Relaxed structures from a DFT study of interstitial O in amorphous In-Ga oxide (In:Ga = 1:5)

They can include metastable forms and reference structures, such as a clean host or a free molecule. Learned potentials proposed many of the starting structures, and made any amorphous part.

A periodic cell (Ga60In12O109), relaxed in r2SCAN:
181
Lattice="13.0567 0 0 0 13.0567 0 0 0 13.0567" pbc="T T T"
Ga 11.414 1.121 0.062
O 5.127 10.635 0.093
O 12.576 2.545 0.229
O 12.501 10.244 0.186
O 6.917 13.026 0.201
Ga 9.6 5.326 0.397
In 1.037 11.566 0.358
O 1.605 0.531 0.643
O 6.057 5.483 0.609
In 7.158 10.552 0.604
Ga 12.19 4.227 0.838
O 4.358 0.466 0.93
O 12.881 7.437 0.93
O 9.874 8.653 0.917
Ga 5.985 1.379 0.979
Ga 2.322 4.039 1.203
O 3.341 5.515 1.242
Ga 3.006 8.766 1.538
O 10.825 0.346 1.6
O 0.66 4.833 1.594
Ga 9.654 11.911 1.571
O 2.259 10.386 1.746
Ga 2.849 1.045 1.836
O 10.667 4.484 1.836
O 8.629 6.194 1.847
O 4.548 7.797 1.837
In 11.656 9.201 1.855
O 7.302 9.06 2.17
Ga 6.816 5.546 2.277
Ga 8.814 7.992 2.295
O 7.98 11.856 2.327
O 3.008 2.779 2.354
Ga 0.551 6.61 2.387
O 6.631 1.572 2.646
O 10.798 10.986 2.635
O 0.335 11.887 2.587
O 2.096 7.589 2.674
Ga 3.46 6.338 2.92
O 7.677 4.043 2.96
Ga 5.816 8.383 3.044
Ga 11.801 12.62 3.114
Ga 1.141 10.386 3.249
O 5.167 4.606 3.404
O 13.023 8.943 3.407
O 2.648 0.337 3.545
Ga 7.16 12.98 3.467
In 9.598 4.494 3.571
O 6.601 6.8 3.64
O 10.123 8.097 3.56
O 12.684 1.322 3.683
O 2.358 4.983 3.711
O 5.495 12.236 3.733
Ga 6.317 3.073 3.807
O 12.984 6.229 4.075
O 4.794 9.469 4.083
Ga 3.467 3.553 4.226
Ga 4.291 0.399 4.42
Ga 1.265 1.175 4.497
O 4.749 2.149 4.516
O 9.767 2.631 4.6
O 4.045 7.028 4.567
O 10.781 12.988 4.646
O 2.205 10.274 4.677
Ga 0.858 4.603 4.818
Ga 11.435 1.908 4.94
O 1.838 2.841 5.026
O 12.174 3.841 5.033
Ga 5.361 5.78 4.985
O 7.704 0.612 5.083
Ga 12.971 7.837 5.069
Ga 3.241 8.674 5.173
Ga 10.046 8.781 5.229
Ga 5.128 10.899 5.181
O 9.632 5.377 5.473
O 6.936 3.324 5.588
O 9.215 10.371 5.585
Ga 8.408 2.207 5.761
O 4.33 4.407 5.832
O 1.615 7.868 5.833
O 11.801 9.145 5.753
O 4.193 12.476 5.944
O 1.028 0.056 5.96
O 6.749 10.941 6.024
Ga 10.062 11.973 5.963
Ga 11.331 4.979 6.274
O 6.488 6.272 6.367
O 8.817 7.947 6.443
In 2.282 11.449 6.428
O 3.907 9.917 6.456
O 1.574 4.989 6.561
Ga 8.333 6.128 6.596
O 12.095 6.634 6.61
O 11.533 1.441 6.757
Ga 5.276 3.08 6.77
Ga 7.841 9.605 6.866
In 6.901 12.811 6.91
Ga 2.076 6.677 7.168
O 3.606 2.298 7.299
O 8.941 12.757 7.271
Ga 0.096 0.753 7.39
Ga 2.257 3.5 7.429
O 3.77 7.183 7.444
Ga 12.176 10.038 7.352
O 11.168 11.556 7.449
O 6.096 1.528 7.57
O 8.908 2.444 7.56
O 6.262 8.915 7.647
O 0.887 10.319 7.586
Ga 5.553 7.23 7.666
O 0.812 2.435 7.853
O 11.325 4.201 7.89
Ga 10.73 2.523 8.106
O 8.358 5.13 8.167
O 5.875 3.999 8.377
Ga 12.164 7.028 8.438
In 4.59 10.11 8.391
O 8.886 10.104 8.396
O 3.034 12.051 8.38
In 4.239 0.685 8.485
O 11.479 8.771 8.547
O 5.691 12.021 8.488
Ga 7.616 3.351 8.581
O 0.95 6.733 8.707
Ga 9.56 11.81 8.722
O 0.383 12.883 8.913
O 2.533 4.238 9.261
O 5.85 6.839 9.428
Ga 9.807 8.859 9.393
In 1.576 11.03 9.488
O 11.668 1.779 9.565
Ga 0.244 2.665 9.576
O 10.944 6.421 9.691
O 3.061 9.585 9.736
Ga 5.508 5.087 9.831
O 8.301 7.875 9.844
Ga 1.462 5.556 10.043
O 8.098 12.137 10.046
In 8.776 5.867 10.08
O 4.462 2.023 10.182
O 7.612 2.304 10.21
Ga 6.381 11.663 10.17
O 10.509 12.259 10.242
O 9.868 3.931 10.328
O 0.012 4.362 10.296
O 5.758 9.941 10.265
Ga 12.234 12.844 10.284
O 1.578 1.955 10.634
Ga 11.395 4.933 10.689
Ga 6.603 8.282 10.698
O 12.972 11.058 10.668
Ga 3.153 3.202 10.838
O 7.053 4.86 10.84
Ga 6.045 1.557 11.063
O 0.022 8.137 11.105
O 10.38 9.298 11.111
O 5.256 12.802 11.127
O 4.362 4.672 11.208
Ga 9.015 2.747 11.435
Ga 12.174 9.64 11.5
Ga 9.123 12.639 11.525
In 3.896 9.528 11.63
O 1.932 6.052 11.723
O 5.121 7.828 11.758
O 12.703 0.309 12.034
O 9.963 1.273 12.006
O 2.73 11.441 12.05
O 7.501 0.607 12.085
O 9.129 6.535 12.107
O 7.583 9.1 12.16
Ga 9.253 8.371 12.27
Ga 1.05 1.743 12.405
O 11.321 5.078 12.523
Ga 0.947 7.462 12.467
Ga 6.76 4.268 12.55
In 4.122 6.3 12.605
O 5.883 2.605 12.677
O 2.388 3.113 12.665
Ga 4.315 12.213 12.655
O 8.545 3.796 12.921
O 2.61 8.307 12.858
O 9.113 11.444 12.937

A periodic cell (Ga60In12O109), relaxed in HSE06:
181
Lattice="13.0567 0 0 0 13.0567 0 0 0 13.0567" pbc="T T T"
Ga 11.41 1.119 0.057
O 5.168 10.643 0.083
O 6.931 0.003 0.184
O 12.541 10.255 0.18
O 12.572 2.536 0.252
Ga 9.597 5.324 0.406
In 1.084 11.551 0.406
O 1.607 0.527 0.634
O 6.053 5.476 0.608
In 7.175 10.533 0.609
O 4.372 0.481 0.932
Ga 12.178 4.211 0.864
O 12.893 7.447 0.93
O 9.893 8.648 0.919
Ga 5.997 1.392 0.979
Ga 2.32 4.054 1.192
O 3.336 5.532 1.227
Ga 2.999 8.752 1.54
O 10.828 0.339 1.593
O 0.654 4.835 1.588
Ga 9.65 11.917 1.563
Ga 2.853 1.065 1.815
O 8.613 6.204 1.828
In 11.673 9.213 1.835
O 2.269 10.371 1.781
O 10.657 4.489 1.857
O 4.544 7.807 1.856
O 7.306 9.057 2.175
O 3.004 2.793 2.333
Ga 6.814 5.55 2.276
Ga 8.821 7.992 2.29
O 7.981 11.867 2.315
Ga 0.548 6.604 2.384
O 6.643 1.578 2.645
O 10.802 10.985 2.606
O 0.336 11.868 2.604
O 2.089 7.578 2.666
Ga 3.457 6.339 2.918
O 7.674 4.053 2.971
Ga 5.818 8.387 3.051
Ga 11.798 12.608 3.11
Ga 1.141 10.369 3.269
O 5.172 4.608 3.397
O 13.01 8.941 3.405
O 2.649 0.352 3.519
Ga 7.165 12.983 3.465
In 9.589 4.464 3.583
O 6.588 6.799 3.637
O 10.104 8.096 3.568
O 12.678 1.306 3.685
O 2.365 4.981 3.705
O 5.509 12.237 3.737
Ga 6.309 3.076 3.806
O 12.993 6.224 4.074
O 4.81 9.459 4.113
Ga 3.468 3.55 4.219
Ga 4.287 0.391 4.396
Ga 1.267 1.173 4.481
O 4.738 2.141 4.484
O 9.768 2.619 4.615
O 4.04 7.027 4.566
O 10.787 12.967 4.649
O 2.204 10.258 4.692
Ga 0.866 4.594 4.816
Ga 11.436 1.895 4.936
O 1.833 2.839 4.993
O 12.178 3.837 5.029
Ga 5.358 5.782 4.978
O 7.717 0.589 5.086
Ga 12.969 7.827 5.068
Ga 3.247 8.669 5.197
Ga 10.034 8.78 5.229
Ga 5.126 10.9 5.187
O 9.624 5.369 5.466
O 6.932 3.294 5.583
O 9.202 10.365 5.591
Ga 8.402 2.187 5.765
O 4.351 4.395 5.814
O 1.609 7.864 5.838
O 11.79 9.123 5.755
O 4.168 12.457 5.906
O 1.044 0.071 5.956
Ga 10.05 11.964 5.965
O 6.736 10.936 6.051
Ga 11.328 4.972 6.259
O 6.485 6.267 6.367
O 8.807 7.945 6.441
In 2.281 11.453 6.42
O 3.901 9.919 6.474
O 1.592 4.984 6.555
Ga 8.33 6.13 6.59
O 12.095 6.618 6.609
O 11.548 1.437 6.748
Ga 5.281 3.077 6.774
Ga 7.837 9.597 6.877
In 6.899 12.799 6.917
Ga 2.07 6.675 7.168
O 3.602 2.324 7.312
Ga 12.164 10.026 7.346
O 8.931 12.748 7.275
Ga 0.117 0.771 7.381
O 3.767 7.173 7.438
O 11.144 11.531 7.447
O 6.047 1.488 7.533
Ga 2.254 3.515 7.461
O 8.903 2.442 7.561
O 0.87 10.339 7.569
Ga 5.547 7.224 7.667
O 6.256 8.908 7.653
O 0.808 2.451 7.864
O 11.302 4.194 7.869
Ga 10.735 2.514 8.086
O 8.367 5.152 8.176
O 5.902 3.978 8.382
Ga 12.156 7.012 8.431
In 4.602 10.113 8.393
O 8.885 10.095 8.404
O 3.005 12.094 8.356
In 4.226 0.697 8.475
O 11.47 8.754 8.538
O 5.673 12.017 8.495
Ga 7.656 3.386 8.598
O 0.942 6.721 8.703
Ga 9.552 11.803 8.723
O 0.364 12.897 8.903
O 2.523 4.244 9.278
O 5.849 6.83 9.425
Ga 9.812 8.86 9.404
In 1.563 11.049 9.45
O 11.657 1.792 9.555
Ga 0.23 2.67 9.584
O 10.952 6.412 9.699
O 3.076 9.654 9.744
Ga 5.524 5.079 9.828
O 8.309 7.877 9.866
O 8.09 12.128 10.049
Ga 1.45 5.56 10.051
In 8.787 5.878 10.09
O 4.454 2.012 10.185
O 7.612 2.32 10.212
Ga 6.372 11.668 10.172
O 10.498 12.274 10.236
O 9.86 3.947 10.347
O 0 4.369 10.297
O 5.767 9.94 10.27
Ga 12.226 12.847 10.278
O 1.564 1.969 10.639
O 12.971 11.064 10.637
Ga 11.39 4.936 10.713
Ga 6.604 8.285 10.71
Ga 3.149 3.198 10.841
O 7.064 4.872 10.843
Ga 6.045 1.566 11.061
O 0.032 8.15 11.113
O 10.397 9.295 11.117
O 5.266 12.81 11.137
O 4.368 4.67 11.196
Ga 9.012 2.75 11.441
Ga 12.194 9.656 11.496
Ga 9.113 12.645 11.52
In 3.9 9.542 11.635
O 1.939 6.072 11.716
O 5.104 7.832 11.748
O 12.691 0.335 12.013
O 9.952 1.276 12.014
O 7.497 0.612 12.081
O 9.16 6.533 12.106
O 2.761 11.431 12.108
O 7.592 9.075 12.179
Ga 9.27 8.366 12.272
Ga 1.038 1.741 12.405
Ga 6.765 4.273 12.549
O 11.318 5.058 12.545
Ga 0.957 7.477 12.469
In 4.125 6.29 12.586
O 5.896 2.61 12.673
O 2.378 3.117 12.66
Ga 4.347 12.217 12.671
O 8.543 3.8 12.924
O 2.61 8.332 12.856
O 9.099 11.451 12.933

A periodic cell (Ga60In12O109, charge -1, net moment 1 μB), relaxed in r2SCAN:
181
Lattice="13.0567 0 0 0 13.0567 0 0 0 13.0567" pbc="T T T"
Ga 11.264 0.801 0.041
O 4.928 10.586 0.124
O 12.497 2.328 0.248
O 12.594 10.13 0.19
In 1.016 11.576 0.347
Ga 9.641 5.291 0.395
O 1.791 0.485 0.583
O 6.048 5.559 0.605
In 6.923 10.296 0.623
Ga 6.227 1.336 0.827
Ga 12.153 4.003 0.846
O 4.559 0.416 0.892
O 12.77 7.374 0.92
O 9.807 8.771 0.936
Ga 2.307 4 1.211
O 3.334 5.479 1.229
Ga 2.928 8.768 1.516
O 0.609 4.722 1.582
Ga 9.689 12.024 1.571
O 10.776 0.553 1.831
Ga 3.021 1.015 1.793
O 8.647 6.215 1.806
O 4.497 7.859 1.845
O 2.261 10.414 1.752
O 10.677 4.465 1.855
In 11.636 9.259 1.881
O 7.898 11.964 2.008
Ga 6.855 5.516 2.239
O 3.042 2.746 2.342
Ga 0.461 6.503 2.33
Ga 8.805 7.999 2.309
O 7.246 9.03 2.277
O 6.687 1.512 2.564
O 1.995 7.526 2.565
O 0.333 11.905 2.574
O 10.767 11.038 2.662
O 7.715 4.008 2.909
Ga 3.376 6.339 2.879
Ga 5.748 8.289 3.131
Ga 11.82 12.679 3.127
Ga 1.194 10.44 3.29
O 5.193 4.516 3.382
O 13.03 9.024 3.416
Ga 7.165 12.927 3.4
O 2.721 0.314 3.514
In 9.618 4.442 3.591
O 6.622 6.725 3.628
O 10.123 8.113 3.565
O 12.754 1.336 3.736
O 2.345 4.939 3.679
O 5.527 12.145 3.72
Ga 6.363 3.013 3.754
O 12.973 6.228 4.066
Ga 3.514 3.524 4.176
O 4.901 9.36 4.316
Ga 4.355 0.355 4.408
Ga 1.344 1.156 4.499
O 4.803 2.106 4.491
O 4.074 6.982 4.461
O 9.798 2.607 4.638
O 2.285 10.273 4.703
O 10.832 12.995 4.679
Ga 0.879 4.579 4.821
Ga 5.376 5.727 4.928
O 7.642 0.603 5.033
Ga 11.479 1.898 4.971
O 1.908 2.821 5.048
O 12.197 3.843 5.04
Ga 12.989 7.875 5.002
Ga 10.056 8.743 5.262
Ga 5.169 10.897 5.26
Ga 3.348 8.59 5.384
O 6.968 3.315 5.546
O 9.642 5.397 5.459
O 9.225 10.343 5.591
Ga 8.419 2.158 5.763
O 4.328 4.39 5.803
O 1.602 7.864 5.802
O 11.808 9.127 5.772
Ga 10.106 11.934 5.936
O 1.083 0.05 5.976
O 4.281 12.51 5.976
O 6.784 10.99 6.104
Ga 11.34 4.991 6.274
O 6.468 6.295 6.325
O 8.825 7.941 6.489
In 2.323 11.45 6.459
O 1.601 4.967 6.562
Ga 8.314 6.11 6.596
O 12.116 6.632 6.627
O 3.933 9.995 6.564
Ga 5.292 3.095 6.742
O 11.574 1.447 6.782
Ga 7.865 9.631 6.9
In 6.927 12.858 6.978
Ga 2.029 6.676 7.142
O 3.754 7.316 7.105
O 8.988 12.806 7.164
O 3.672 2.263 7.314
Ga 0.119 0.729 7.405
Ga 2.296 3.46 7.416
Ga 12.194 10.035 7.374
O 11.189 11.552 7.425
O 6.25 1.657 7.635
O 8.923 2.432 7.562
Ga 5.521 7.285 7.589
O 0.907 10.313 7.605
O 6.282 8.939 7.651
O 0.862 2.402 7.865
O 11.332 4.197 7.876
Ga 10.732 2.527 8.123
O 8.305 5.089 8.133
O 5.822 4.054 8.356
Ga 12.152 7.041 8.449
O 3.074 12.084 8.413
Ga 7.502 3.214 8.529
O 8.826 10.215 8.464
In 4.71 10.254 8.466
In 4.293 0.701 8.591
O 11.428 8.779 8.552
O 5.774 12.121 8.613
O 0.969 6.751 8.705
Ga 9.543 11.945 8.69
O 0.405 12.863 8.936
O 2.542 4.236 9.248
O 5.675 6.894 9.36
Ga 9.759 8.931 9.41
In 1.624 11.032 9.509
O 11.677 1.763 9.557
Ga 0.249 2.631 9.579
O 10.96 6.393 9.691
O 3.12 9.579 9.688
Ga 5.48 5.123 9.811
O 8.278 7.868 9.807
O 8.114 12.617 9.886
Ga 1.448 5.537 10.033
In 8.798 5.853 10.013
O 4.46 2.057 10.224
O 10.528 12.188 10.195
O 7.51 2.419 10.279
O 9.855 3.944 10.283
O 0.01 4.346 10.261
O 5.859 9.984 10.299
Ga 12.247 12.741 10.299
Ga 6.581 11.712 10.395
O 12.964 10.957 10.61
O 1.566 1.936 10.657
Ga 11.395 4.903 10.695
Ga 6.566 8.246 10.668
Ga 3.125 3.205 10.866
O 7.007 5.067 10.86
O 12.98 8.062 11.103
O 10.32 9.316 11.146
O 5.235 12.835 11.144
Ga 6.029 1.578 11.156
O 4.334 4.692 11.195
Ga 8.991 2.8 11.417
Ga 12.139 9.608 11.508
Ga 9.125 12.66 11.513
In 3.838 9.506 11.61
O 1.895 6.045 11.718
O 5.063 7.824 11.727
O 9.915 1.34 11.908
O 2.66 11.436 11.946
O 12.756 0.176 12.061
O 9.277 6.489 12.067
O 7.574 11.572 12.129
O 7.529 8.848 12.249
Ga 9.267 8.296 12.295
Ga 1.004 1.681 12.429
O 7.301 0.719 12.51
Ga 6.729 4.347 12.52
O 11.339 4.918 12.529
Ga 0.868 7.433 12.475
In 4.07 6.297 12.588
Ga 4.232 12.21 12.596
O 5.803 2.729 12.708
O 2.336 3.103 12.668
O 2.532 8.305 12.837
O 8.503 3.843 12.902
O 10.218 12.06 12.891

A periodic cell (Ga60In12O109, charge -1, net moment 1 μB), relaxed in HSE06:
181
Lattice="13.0567 0 0 0 13.0567 0 0 0 13.0567" pbc="T T T"
Ga 11.256 0.805 0.035
O 4.949 10.585 0.118
O 12.613 10.153 0.186
O 12.482 2.338 0.253
Ga 9.628 5.294 0.398
In 1.048 11.571 0.386
O 1.771 0.496 0.59
O 6.038 5.544 0.605
In 6.93 10.29 0.616
Ga 6.231 1.331 0.826
O 4.557 0.425 0.894
Ga 12.14 4.007 0.862
O 12.795 7.387 0.922
O 9.833 8.752 0.933
Ga 2.308 4.019 1.202
O 3.324 5.505 1.215
Ga 2.929 8.76 1.519
O 0.605 4.726 1.578
Ga 9.692 12.028 1.566
O 10.787 0.541 1.826
Ga 3.015 1.038 1.777
O 8.625 6.228 1.783
O 2.267 10.4 1.775
O 10.662 4.471 1.867
O 4.496 7.869 1.866
In 11.652 9.27 1.863
O 7.913 11.96 2.022
Ga 6.851 5.525 2.237
O 3.045 2.764 2.321
Ga 0.469 6.502 2.329
Ga 8.809 8.001 2.299
O 7.248 9.03 2.264
O 6.702 1.514 2.559
O 1.996 7.526 2.567
O 10.776 11.034 2.638
O 0.337 11.886 2.593
O 7.71 4.02 2.915
Ga 3.379 6.345 2.881
Ga 5.755 8.303 3.136
Ga 11.821 12.666 3.126
Ga 1.195 10.421 3.304
O 5.196 4.521 3.376
O 13.02 9.019 3.414
Ga 7.175 12.93 3.401
O 2.724 0.332 3.493
In 9.608 4.412 3.595
O 6.608 6.73 3.623
O 10.1 8.11 3.571
O 12.752 1.318 3.741
Ga 6.355 3.016 3.745
O 2.352 4.941 3.672
O 5.544 12.146 3.726
O 12.986 6.224 4.063
Ga 3.516 3.524 4.166
O 4.918 9.357 4.34
Ga 4.354 0.348 4.385
Ga 1.348 1.154 4.488
O 4.798 2.099 4.459
O 4.067 6.984 4.468
O 9.802 2.596 4.645
O 2.284 10.26 4.715
O 10.837 12.973 4.681
Ga 0.891 4.569 4.818
Ga 5.372 5.732 4.923
O 7.664 0.579 5.04
Ga 11.481 1.883 4.966
O 1.907 2.821 5.014
O 12.206 3.838 5.034
Ga 12.99 7.865 4.997
Ga 10.041 8.738 5.26
Ga 5.173 10.9 5.269
O 9.632 5.382 5.448
Ga 3.351 8.592 5.399
O 6.963 3.288 5.535
O 9.21 10.335 5.596
Ga 8.413 2.144 5.757
O 4.346 4.378 5.787
O 1.598 7.864 5.807
O 11.796 9.101 5.77
Ga 10.094 11.924 5.938
O 4.256 12.495 5.942
O 1.102 0.065 5.977
O 6.773 10.991 6.14
Ga 11.337 4.981 6.254
O 6.465 6.29 6.326
In 2.328 11.455 6.449
O 8.816 7.931 6.485
O 1.625 4.961 6.556
Ga 8.311 6.103 6.592
O 12.117 6.611 6.621
O 3.932 9.998 6.578
Ga 5.295 3.091 6.741
O 11.59 1.442 6.772
Ga 7.862 9.621 6.912
In 6.939 12.852 6.998
Ga 2.027 6.673 7.137
O 3.751 7.314 7.111
O 8.988 12.79 7.179
O 3.669 2.28 7.322
Ga 0.142 0.747 7.403
Ga 2.297 3.472 7.45
Ga 12.188 10.018 7.363
O 11.171 11.52 7.419
O 6.229 1.636 7.617
O 8.915 2.422 7.556
Ga 5.519 7.282 7.592
O 0.896 10.333 7.587
O 6.276 8.935 7.657
O 0.858 2.42 7.878
O 11.304 4.189 7.852
Ga 10.733 2.516 8.098
O 8.302 5.09 8.138
O 5.833 4.037 8.359
Ga 12.146 7.021 8.435
O 3.056 12.117 8.394
Ga 7.518 3.224 8.533
O 11.433 8.76 8.542
O 8.842 10.189 8.466
In 4.72 10.263 8.466
In 4.289 0.712 8.581
O 5.757 12.131 8.621
O 0.963 6.74 8.696
Ga 9.552 11.917 8.691
O 0.394 12.875 8.93
O 2.529 4.24 9.265
O 5.685 6.88 9.358
Ga 9.775 8.911 9.415
O 11.665 1.78 9.544
In 1.614 11.046 9.472
Ga 0.228 2.65 9.585
O 10.956 6.392 9.686
O 3.133 9.639 9.702
Ga 5.491 5.115 9.809
O 8.285 7.864 9.826
O 8.117 12.578 9.889
Ga 1.437 5.545 10.037
In 8.791 5.854 10.016
O 4.445 2.045 10.228
O 10.531 12.207 10.188
O 7.51 2.409 10.276
O 9.847 3.965 10.308
O 13.048 4.367 10.26
O 5.869 9.989 10.298
Ga 12.251 12.744 10.3
Ga 6.569 11.72 10.404
O 12.977 10.966 10.595
O 1.539 1.96 10.667
Ga 11.383 4.923 10.719
Ga 6.572 8.259 10.679
Ga 3.117 3.201 10.87
O 7.011 5.047 10.86
O 12.996 8.079 11.113
O 10.341 9.306 11.145
Ga 6.021 1.581 11.156
O 4.334 4.691 11.184
O 5.235 12.842 11.153
Ga 8.984 2.807 11.418
Ga 12.159 9.624 11.507
Ga 9.126 12.669 11.505
In 3.836 9.515 11.617
O 1.905 6.065 11.708
O 5.054 7.83 11.717
O 9.9 1.347 11.913
O 2.676 11.436 12
O 12.74 0.197 12.052
O 9.286 6.489 12.061
O 7.556 11.611 12.154
Ga 9.277 8.293 12.292
O 7.544 8.855 12.252
Ga 0.986 1.688 12.434
O 7.295 0.699 12.511
Ga 6.726 4.34 12.523
O 11.334 4.928 12.55
Ga 0.884 7.446 12.477
In 4.079 6.29 12.57
Ga 4.251 12.209 12.61
O 5.814 2.719 12.704
O 2.33 3.108 12.668
O 2.538 8.322 12.838
O 8.498 3.845 12.904
O 10.206 12.071 12.885

A periodic cell (Ga60In12O109, charge -2), relaxed in r2SCAN:
181
Lattice="13.0567 0 0 0 13.0567 0 0 0 13.0567" pbc="T T T"
Ga 11.263 0.79 0.05
O 4.916 10.552 0.13
O 12.581 10.13 0.219
O 12.539 2.29 0.274
Ga 9.673 5.282 0.377
In 1.011 11.575 0.36
In 6.941 10.218 0.516
O 1.822 0.468 0.593
O 6.036 5.582 0.588
Ga 6.269 1.405 0.791
Ga 12.166 3.975 0.814
O 4.599 0.424 0.91
O 12.745 7.341 0.904
O 9.783 8.804 0.941
Ga 2.304 3.969 1.185
O 3.319 5.457 1.216
Ga 2.895 8.734 1.501
O 0.611 4.703 1.57
Ga 9.702 12.051 1.642
Ga 3.049 1.007 1.807
O 10.703 4.485 1.836
O 8.678 6.223 1.825
O 4.473 7.843 1.841
O 2.249 10.387 1.755
O 10.814 0.576 1.86
In 11.615 9.266 1.902
O 7.913 12.006 2.022
Ga 6.854 5.543 2.206
O 3.024 2.742 2.35
Ga 0.447 6.479 2.315
Ga 8.788 8.02 2.311
O 7.233 9.055 2.261
O 6.687 1.547 2.555
O 1.982 7.491 2.562
O 0.35 11.908 2.605
O 10.793 11.05 2.705
O 7.7 4.04 2.897
Ga 3.381 6.317 2.871
Ga 5.736 8.306 3.101
Ga 11.845 12.708 3.153
Ga 1.193 10.426 3.303
O 5.169 4.536 3.363
O 13.033 9.002 3.41
Ga 7.179 12.966 3.395
O 2.728 0.315 3.534
In 9.599 4.517 3.556
O 6.617 6.744 3.604
O 10.103 8.178 3.576
Ga 6.346 3.039 3.732
O 2.336 4.929 3.692
O 5.551 12.168 3.74
O 12.777 1.35 3.766
O 12.958 6.221 4.058
Ga 3.51 3.526 4.19
O 4.896 9.364 4.3
Ga 4.363 0.358 4.422
O 4.8 2.112 4.476
O 4.069 6.978 4.456
O 10.754 0.021 4.626
Ga 1.351 1.133 4.554
O 9.784 2.69 4.616
O 2.275 10.231 4.722
Ga 0.87 4.587 4.823
Ga 11.457 1.948 4.94
Ga 5.384 5.731 4.919
O 7.697 0.615 5.039
O 12.192 3.861 5.044
Ga 13.007 7.857 5.006
O 1.918 2.808 5.088
Ga 10.096 8.822 5.271
Ga 5.19 10.886 5.255
O 9.645 5.456 5.441
Ga 3.347 8.577 5.385
O 6.948 3.339 5.525
Ga 8.407 2.214 5.736
O 9.353 10.428 5.731
O 4.351 4.396 5.796
O 1.612 7.822 5.813
O 11.86 9.138 5.774
O 6.841 10.988 6.04
Ga 10.204 12.049 6.006
O 4.283 12.483 5.975
O 1.055 13.021 5.966
Ga 11.333 5.016 6.275
O 6.491 6.329 6.3
O 8.844 8.012 6.478
In 2.353 11.428 6.479
O 1.576 4.931 6.57
Ga 8.335 6.188 6.578
O 12.115 6.653 6.641
O 3.967 9.972 6.566
O 11.489 1.445 6.737
Ga 5.286 3.085 6.753
Ga 7.9 9.683 6.93
In 6.95 12.843 6.941
O 3.766 7.297 7.106
Ga 2.046 6.629 7.155
O 11.634 11.786 7.175
O 3.658 2.26 7.304
Ga 2.184 3.329 7.349
Ga 12.279 10.076 7.347
O 9.037 12.817 7.259
Ga 12.939 0.418 7.359
O 8.887 2.473 7.544
O 6.159 1.571 7.556
Ga 5.541 7.319 7.564
O 6.309 8.969 7.642
O 0.987 10.282 7.665
O 0.787 2.225 7.78
O 11.284 4.198 7.86
Ga 10.723 2.516 8.097
O 8.345 5.199 8.143
O 5.881 4.05 8.337
O 3.114 12.085 8.428
In 4.354 0.69 8.547
Ga 12.17 7.094 8.467
O 11.421 8.853 8.53
In 4.711 10.249 8.491
O 8.817 10.323 8.511
Ga 7.624 3.402 8.569
O 5.851 12.054 8.629
O 0.976 6.708 8.715
Ga 9.291 12.109 8.912
O 0.392 12.883 9.024
O 2.506 4.137 9.21
O 5.712 6.894 9.322
Ga 9.766 9.04 9.439
O 11.613 1.72 9.53
Ga 0.266 2.44 9.512
In 1.646 11.089 9.564
O 11.02 6.361 9.689
O 3.103 9.594 9.7
Ga 5.496 5.129 9.788
O 8.312 7.924 9.806
Ga 1.412 5.42 10.003
O 7.99 12.829 10.023
In 8.852 5.924 10.052
O 4.499 2.012 10.209
O 0.004 4.193 10.2
O 10.472 12.115 10.237
O 7.503 2.534 10.266
O 9.797 3.947 10.258
O 5.83 9.92 10.323
Ga 12.177 12.67 10.34
Ga 6.585 11.646 10.477
Ga 11.408 4.797 10.616
O 12.96 10.926 10.634
O 1.592 1.856 10.652
Ga 6.539 8.18 10.681
Ga 3.138 3.144 10.816
O 7.008 5.159 10.867
O 4.308 4.682 11.121
O 12.964 8.055 11.09
Ga 6.084 1.591 11.158
O 10.322 9.309 11.184
O 5.294 12.821 11.222
Ga 8.971 2.797 11.448
Ga 12.136 9.591 11.542
In 3.817 9.487 11.616
O 1.837 5.98 11.69
O 4.969 7.766 11.662
Ga 8.865 12.771 11.771
O 9.963 1.377 11.906
O 7.686 11.288 12.002
O 2.662 11.437 11.961
O 12.754 0.135 12.084
O 9.378 6.497 12.072
Ga 9.239 8.297 12.302
O 7.439 8.559 12.33
Ga 1.023 1.648 12.424
Ga 0.836 7.379 12.448
O 7.409 0.925 12.496
Ga 6.708 4.361 12.501
O 11.342 4.819 12.466
In 4.01 6.248 12.546
O 2.345 3.082 12.639
Ga 4.247 12.201 12.63
O 5.718 2.787 12.696
O 2.489 8.265 12.826
O 8.486 3.88 12.906
O 10.163 12.126 12.945
